Relaxed crystal structures

Hf3TeSe5 (P31m), relaxed in r2SCAN+D4:
{"group": "P31m", "cell": {"a": 6.58, "c": 6.479}, "sites": [["Hf", "3c", 0.3383, 0, 0], ["Te", "1a", 0, 0, 0.2825], ["Se", "2b", "1/3", "2/3", 0.2395], ["Se", "3c", 0.6698, 0, 0.7646]]}

La2Sc2TeSe5 (Amm2), relaxed in r2SCAN+D4:
{"group": "Amm2", "cell": {"a": 10.167, "b": 4.012, "c": 12.788}, "sites": [["La", "2a", 0, 0, 0.765], ["La", "2b", 0.5, 0, 0.2469], ["Sc", "4c", 0.2622, 0, -0.0023], ["Te", "2a", 0, 0, 0.0725], ["Se", "2b", 0.5, 0, 0.919], ["Se", "4c", 0.1993, 0, 0.3595], ["Se", "4c", 0.3133, 0, 0.6365]]}

La2Al2TeSe5 (Amm2), relaxed in r2SCAN+D4:
{"group": "Amm2", "cell": {"a": 9.715, "b": 3.957, "c": 12.548}, "sites": [["La", "2a", 0, 0, 0.761], ["La", "2b", 0.5, 0, 0.2356], ["Al", "4c", 0.2629, 0, -0.0087], ["Te", "2a", 0, 0, 0.0625], ["Se", "2b", 0.5, 0, 0.9186], ["Se", "4c", 0.2118, 0, 0.3555], ["Se", "4c", 0.2991, 0, 0.6279]]}

Dy2Al2TeSe5 (Amm2), relaxed in r2SCAN+D4:
{"group": "Amm2", "cell": {"a": 9.406, "b": 3.824, "c": 12.458}, "sites": [["Dy", "2a", 0, 0, 0.762], ["Dy", "2b", 0.5, 0, 0.2438], ["Al", "4c", 0.2627, 0, -0.004], ["Te", "2a", 0, 0, 0.0757], ["Se", "2b", 0.5, 0, 0.9144], ["Se", "4c", 0.206, 0, 0.356], ["Se", "4c", 0.3055, 0, 0.6365]]}

Dy2ScAlTeSe5 (Cm), relaxed in r2SCAN+D4:
{"group": "Cm", "cell": {"a": 12.516, "b": 3.834, "c": 9.892, "beta": 85.55}, "sites": [["Dy", "2a", 0.763, 0, 0.003], ["Dy", "2a", 0.2338, 0, 0.4536], ["Al", "2a", 0.9926, 0, 0.2347], ["Sc", "2a", 0.9863, 0, 0.7113], ["Te", "2a", 0.0771, 0, -0.0237], ["Se", "2a", 0.9023, 0, 0.4673], ["Se", "2a", 0.3552, 0, 0.1847], ["Se", "2a", 0.63, 0, 0.2738], ["Se", "2a", 0.3476, 0, 0.7988], ["Se", "2a", 0.628, 0, 0.6382]]}
